Relaxed structures from a DFT study of the reaction H* + H* → H2(g) (recombinative desorption) at the two atoms of one dimer (Ge-H and Ge-H) on H-covered Si(001)-2×1, with its top layer of Ge

They can include metastable forms and reference structures, such as a clean host or a free molecule. Learned potentials proposed many of the starting structures, and made any amorphous part.

A slab (Ge16H48Si96), relaxed in r2SCAN+rVV10 with the first 64 atoms held:
160
Lattice="15.3748 0 0 0 15.3748 0 0 0 27.5" pbc="T T F"
H 1.922 0.789 6
H 5.766 0.789 6
H 9.609 0.789 6
H 13.453 0.789 6
H 1.922 3.055 6
H 5.766 3.055 6
H 9.609 3.055 6
H 13.453 3.055 6
H 1.922 4.633 6
H 5.766 4.633 6
H 9.609 4.633 6
H 13.453 4.633 6
H 1.922 6.899 6
H 5.766 6.899 6
H 9.609 6.899 6
H 13.453 6.899 6
H 1.922 8.476 6
H 5.766 8.476 6
H 9.609 8.476 6
H 13.453 8.476 6
H 1.922 10.742 6
H 5.766 10.742 6
H 9.609 10.742 6
H 13.453 10.742 6
H 1.922 12.32 6
H 5.766 12.32 6
H 9.609 12.32 6
H 13.453 12.32 6
H 1.922 14.586 6
H 5.766 14.586 6
H 9.609 14.586 6
H 13.453 14.586 6
Si 1.922 1.922 6.968
Si 5.766 1.922 6.968
Si 9.609 1.922 6.968
Si 13.453 1.922 6.968
Si 1.922 5.766 6.968
Si 5.766 5.766 6.968
Si 9.609 5.766 6.968
Si 13.453 5.766 6.968
Si 1.922 9.609 6.968
Si 5.766 9.609 6.968
Si 9.609 9.609 6.968
Si 13.453 9.609 6.968
Si 1.922 13.453 6.968
Si 5.766 13.453 6.968
Si 9.609 13.453 6.968
Si 13.453 13.453 6.968
Si 0 1.922 8.327
Si 3.844 1.922 8.327
Si 7.687 1.922 8.327
Si 11.531 1.922 8.327
Si 0 5.766 8.327
Si 3.844 5.766 8.327
Si 7.687 5.766 8.327
Si 11.531 5.766 8.327
Si 0 9.609 8.327
Si 3.844 9.609 8.327
Si 7.687 9.609 8.327
Si 11.531 9.609 8.327
Si 0 13.453 8.327
Si 3.844 13.453 8.327
Si 7.687 13.453 8.327
Si 11.531 13.453 8.327
Si 3.873 0 9.684
Si 7.658 0 9.684
Si 11.56 0 9.684
Si 15.346 0 9.684
Si 3.873 3.844 9.684
Si 7.658 3.844 9.684
Si 11.56 3.844 9.684
Si 15.345 3.844 9.684
Si 3.873 7.687 9.684
Si 7.658 7.687 9.684
Si 11.56 7.687 9.684
Si 15.346 7.687 9.684
Si 3.873 11.531 9.684
Si 7.658 11.531 9.684
Si 11.56 11.531 9.684
Si 15.345 11.531 9.684
Si 1.922 0 10.967
Si 9.609 0 10.966
Si 1.922 3.844 10.966
Si 9.609 3.844 10.966
Si 1.922 7.688 10.966
Si 9.609 7.688 10.966
Si 1.921 11.532 10.966
Si 9.61 11.531 10.966
Si 5.766 0 11.118
Si 13.453 0 11.117
Si 5.766 3.844 11.117
Si 13.453 3.844 11.118
Si 5.765 7.688 11.118
Si 13.453 7.688 11.117
Si 5.766 11.531 11.117
Si 13.453 11.531 11.118
Si 1.922 1.922 12.285
Si 9.609 1.922 12.285
Si 1.922 5.766 12.285
Si 9.609 5.766 12.285
Si 1.922 9.609 12.285
Si 9.609 9.609 12.285
Si 1.922 13.453 12.286
Si 9.609 13.453 12.285
Si 5.766 1.922 12.517
Si 13.453 1.922 12.516
Si 5.765 5.766 12.517
Si 13.452 5.766 12.517
Si 5.765 9.609 12.517
Si 13.453 9.609 12.517
Si 5.765 13.453 12.517
Si 13.453 13.453 12.517
Si 0.097 1.922 13.76
Si 3.746 1.922 13.761
Si 7.785 1.923 13.761
Si 11.433 1.923 13.76
Si 0.098 5.766 13.76
Si 3.745 5.766 13.76
Si 7.785 5.766 13.761
Si 11.433 5.766 13.76
Si 0.098 9.61 13.76
Si 3.745 9.61 13.76
Si 7.785 9.61 13.761
Si 11.432 9.61 13.761
Si 0.098 13.454 13.761
Si 3.746 13.454 13.761
Si 7.785 13.454 13.76
Si 11.433 13.454 13.76
Ge 0.677 0.001 15.037
Ge 3.167 0.001 15.037
Ge 8.363 0 15.037
Ge 10.853 0.001 15.036
Ge 0.676 3.844 15.035
Ge 3.166 3.844 15.036
Ge 8.364 3.845 15.037
Ge 10.854 3.844 15.035
Ge 0.677 7.688 15.035
Ge 3.166 7.688 15.035
Ge 8.363 7.688 15.037
Ge 10.854 7.688 15.036
Ge 0.676 11.532 15.037
Ge 3.167 11.532 15.036
Ge 8.364 11.532 15.035
Ge 10.853 11.532 15.035
H 0.11 0.001 16.463
H 3.733 0.002 16.464
H 7.797 0 16.464
H 11.419 0.001 16.463
H 0.108 3.844 16.462
H 3.732 3.844 16.463
H 7.799 3.846 16.465
H 11.42 3.846 16.462
H 0.111 7.689 16.462
H 3.732 7.69 16.462
H 7.798 7.687 16.464
H 11.419 7.688 16.463
H 0.11 11.531 16.464
H 3.733 11.532 16.463
H 7.798 11.532 16.463
H 11.418 11.532 16.463

A slab (Ge16H46Si96), relaxed in r2SCAN+rVV10 with the first 64 atoms held:
158
Lattice="15.3748 0 0 0 15.3748 0 0 0 27.5" pbc="T T F"
H 1.922 0.789 6
H 5.766 0.789 6
H 9.609 0.789 6
H 13.453 0.789 6
H 1.922 3.055 6
H 5.766 3.055 6
H 9.609 3.055 6
H 13.453 3.055 6
H 1.922 4.633 6
H 5.766 4.633 6
H 9.609 4.633 6
H 13.453 4.633 6
H 1.922 6.899 6
H 5.766 6.899 6
H 9.609 6.899 6
H 13.453 6.899 6
H 1.922 8.476 6
H 5.766 8.476 6
H 9.609 8.476 6
H 13.453 8.476 6
H 1.922 10.742 6
H 5.766 10.742 6
H 9.609 10.742 6
H 13.453 10.742 6
H 1.922 12.32 6
H 5.766 12.32 6
H 9.609 12.32 6
H 13.453 12.32 6
H 1.922 14.586 6
H 5.766 14.586 6
H 9.609 14.586 6
H 13.453 14.586 6
Si 1.922 1.922 6.968
Si 5.766 1.922 6.968
Si 9.609 1.922 6.968
Si 13.453 1.922 6.968
Si 1.922 5.766 6.968
Si 5.766 5.766 6.968
Si 9.609 5.766 6.968
Si 13.453 5.766 6.968
Si 1.922 9.609 6.968
Si 5.766 9.609 6.968
Si 9.609 9.609 6.968
Si 13.453 9.609 6.968
Si 1.922 13.453 6.968
Si 5.766 13.453 6.968
Si 9.609 13.453 6.968
Si 13.453 13.453 6.968
Si 0 1.922 8.327
Si 3.844 1.922 8.327
Si 7.687 1.922 8.327
Si 11.531 1.922 8.327
Si 0 5.766 8.327
Si 3.844 5.766 8.327
Si 7.687 5.766 8.327
Si 11.531 5.766 8.327
Si 0 9.609 8.327
Si 3.844 9.609 8.327
Si 7.687 9.609 8.327
Si 11.531 9.609 8.327
Si 0 13.453 8.327
Si 3.844 13.453 8.327
Si 7.687 13.453 8.327
Si 11.531 13.453 8.327
Si 3.875 0 9.685
Si 7.66 0 9.685
Si 11.562 0 9.684
Si 15.348 0 9.682
Si 3.87 3.843 9.683
Si 7.656 3.844 9.682
Si 11.561 3.845 9.686
Si 15.341 3.845 9.686
Si 3.871 7.687 9.683
Si 7.662 7.687 9.683
Si 11.568 7.687 9.684
Si 15.346 7.687 9.683
Si 3.87 11.531 9.683
Si 7.656 11.531 9.682
Si 11.561 11.529 9.686
Si 15.342 11.53 9.686
Si 1.923 0 10.966
Si 9.611 0 10.966
Si 1.919 3.844 10.966
Si 9.605 3.84 10.964
Si 1.922 7.687 10.967
Si 9.614 7.687 10.963
Si 1.919 11.531 10.966
Si 9.604 11.535 10.964
Si 5.769 0 11.12
Si 13.457 0 11.114
Si 5.764 3.839 11.115
Si 13.451 3.85 11.125
Si 5.768 7.687 11.11
Si 13.459 7.687 11.122
Si 5.764 11.535 11.115
Si 13.451 11.525 11.125
Si 1.923 1.922 12.285
Si 9.614 1.921 12.285
Si 1.921 5.765 12.285
Si 9.65 5.768 12.287
Si 1.921 9.609 12.285
Si 9.65 9.607 12.287
Si 1.923 13.453 12.285
Si 9.614 13.454 12.285
Si 5.768 1.923 12.521
Si 13.456 1.921 12.513
Si 5.756 5.767 12.507
Si 13.441 5.772 12.53
Si 5.756 9.607 12.507
Si 13.442 9.603 12.529
Si 5.768 13.452 12.521
Si 13.456 13.454 12.513
Si 7.775 5.726 13.749
Si 7.775 9.649 13.749
Si 0.099 1.922 13.76
Si 3.746 1.922 13.762
Si 7.792 1.922 13.762
Si 11.44 1.926 13.758
Si 0.096 5.767 13.76
Si 3.743 5.765 13.763
Si 11.437 5.851 13.805
Si 11.438 9.524 13.805
Si 0.096 9.607 13.759
Si 3.743 9.61 13.763
Si 11.44 13.448 13.758
Si 0.099 13.453 13.76
Si 3.746 13.453 13.762
Si 7.792 13.452 13.762
Ge 8.75 7.688 14.65
Ge 0.677 0 15.036
Ge 3.167 0 15.037
Ge 8.374 0 15.039
Ge 10.865 0 15.033
Ge 0.675 3.845 15.035
Ge 3.165 3.842 15.038
Ge 8.411 3.833 15.042
Ge 10.9 3.871 15.019
Ge 0.676 7.687 15.038
Ge 3.167 7.687 15.037
Ge 0.675 11.529 15.035
Ge 3.165 11.532 15.038
Ge 8.411 11.542 15.042
Ge 10.901 11.504 15.019
Ge 11.121 7.688 15.393
H 0.112 0 16.463
H 3.735 0 16.464
H 7.806 0 16.466
H 11.428 0 16.461
H 0.112 3.843 16.464
H 3.734 3.845 16.464
H 11.433 3.839 16.459
H 7.82 3.863 16.458
H 0.116 7.687 16.467
H 3.734 7.688 16.464
H 0.111 11.531 16.463
H 3.734 11.531 16.464
H 7.82 11.511 16.458
H 11.433 11.536 16.459

A slab (Ge16H46Si96), relaxed in r2SCAN+rVV10 with the first 64 atoms held:
158
Lattice="15.3748 0 0 0 15.3748 0 0 0 27.5" pbc="T T F"
H 1.922 0.789 6
H 5.766 0.789 6
H 9.609 0.789 6
H 13.453 0.789 6
H 1.922 3.055 6
H 5.766 3.055 6
H 9.609 3.055 6
H 13.453 3.055 6
H 1.922 4.633 6
H 5.766 4.633 6
H 9.609 4.633 6
H 13.453 4.633 6
H 1.922 6.899 6
H 5.766 6.899 6
H 9.609 6.899 6
H 13.453 6.899 6
H 1.922 8.476 6
H 5.766 8.476 6
H 9.609 8.476 6
H 13.453 8.476 6
H 1.922 10.742 6
H 5.766 10.742 6
H 9.609 10.742 6
H 13.453 10.742 6
H 1.922 12.32 6
H 5.766 12.32 6
H 9.609 12.32 6
H 13.453 12.32 6
H 1.922 14.586 6
H 5.766 14.586 6
H 9.609 14.586 6
H 13.453 14.586 6
Si 1.922 1.922 6.968
Si 5.766 1.922 6.968
Si 9.609 1.922 6.968
Si 13.453 1.922 6.968
Si 1.922 5.766 6.968
Si 5.766 5.766 6.968
Si 9.609 5.766 6.968
Si 13.453 5.766 6.968
Si 1.922 9.609 6.968
Si 5.766 9.609 6.968
Si 9.609 9.609 6.968
Si 13.453 9.609 6.968
Si 1.922 13.453 6.968
Si 5.766 13.453 6.968
Si 9.609 13.453 6.968
Si 13.453 13.453 6.968
Si 0 1.922 8.327
Si 3.844 1.922 8.327
Si 7.687 1.922 8.327
Si 11.531 1.922 8.327
Si 0 5.766 8.327
Si 3.844 5.766 8.327
Si 7.687 5.766 8.327
Si 11.531 5.766 8.327
Si 0 9.609 8.327
Si 3.844 9.609 8.327
Si 7.687 9.609 8.327
Si 11.531 9.609 8.327
Si 0 13.453 8.327
Si 3.844 13.453 8.327
Si 7.687 13.453 8.327
Si 11.531 13.453 8.327
Si 3.871 0 9.682
Si 7.656 0 9.684
Si 11.559 0 9.685
Si 15.343 0 9.685
Si 3.877 3.845 9.686
Si 7.658 3.845 9.686
Si 11.563 3.844 9.682
Si 15.349 3.843 9.683
Si 3.873 7.687 9.683
Si 7.65 7.687 9.684
Si 11.556 7.687 9.683
Si 15.347 7.687 9.683
Si 3.877 11.53 9.686
Si 7.658 11.53 9.686
Si 11.563 11.531 9.682
Si 15.349 11.531 9.683
Si 1.92 0 10.966
Si 9.607 0 10.966
Si 1.924 3.844 10.967
Si 9.614 3.84 10.964
Si 1.922 7.687 10.967
Si 9.604 7.688 10.963
Si 1.924 11.531 10.966
Si 9.614 11.535 10.964
Si 5.762 0 11.114
Si 13.45 0 11.12
Si 5.768 3.85 11.125
Si 13.455 3.839 11.115
Si 5.759 7.687 11.122
Si 13.45 7.687 11.11
Si 5.768 11.525 11.125
Si 13.455 11.535 11.115
Si 1.921 1.922 12.285
Si 9.605 1.921 12.285
Si 1.923 5.766 12.285
Si 9.569 5.768 12.287
Si 1.923 9.609 12.285
Si 9.569 9.607 12.287
Si 1.921 13.453 12.285
Si 9.605 13.454 12.285
Si 5.763 1.921 12.513
Si 13.45 1.923 12.521
Si 5.777 5.772 12.529
Si 13.463 5.767 12.507
Si 5.777 9.603 12.53
Si 13.463 9.607 12.507
Si 5.762 13.454 12.513
Si 13.45 13.452 12.521
Si 11.444 5.725 13.749
Si 11.443 9.649 13.749
Si 0.097 1.922 13.762
Si 3.745 1.922 13.76
Si 7.778 1.926 13.758
Si 11.427 1.922 13.762
Si 0.101 5.765 13.763
Si 3.748 5.768 13.76
Si 7.781 5.851 13.805
Si 7.781 9.524 13.805
Si 0.101 9.61 13.763
Si 3.748 9.607 13.76
Si 7.779 13.448 13.758
Si 0.098 13.453 13.762
Si 3.744 13.453 13.76
Si 11.427 13.452 13.762
Ge 10.468 7.687 14.648
Ge 0.676 0 15.037
Ge 3.167 0 15.036
Ge 8.354 0 15.033
Ge 10.845 0 15.039
Ge 0.678 3.842 15.038
Ge 3.169 3.845 15.035
Ge 10.807 3.832 15.043
Ge 8.318 3.87 15.019
Ge 0.676 7.687 15.037
Ge 3.167 7.687 15.038
Ge 0.678 11.532 15.038
Ge 3.169 11.529 15.035
Ge 8.318 11.504 15.019
Ge 10.807 11.542 15.043
Ge 8.098 7.687 15.393
H 0.108 0 16.464
H 3.732 0 16.463
H 7.79 0 16.461
H 11.413 0 16.465
H 0.109 3.844 16.464
H 3.732 3.843 16.463
H 7.786 3.838 16.459
H 11.398 3.863 16.459
H 0.109 7.687 16.464
H 3.727 7.688 16.467
H 0.109 11.53 16.464
H 3.732 11.532 16.463
H 7.785 11.536 16.459
H 11.399 11.512 16.458
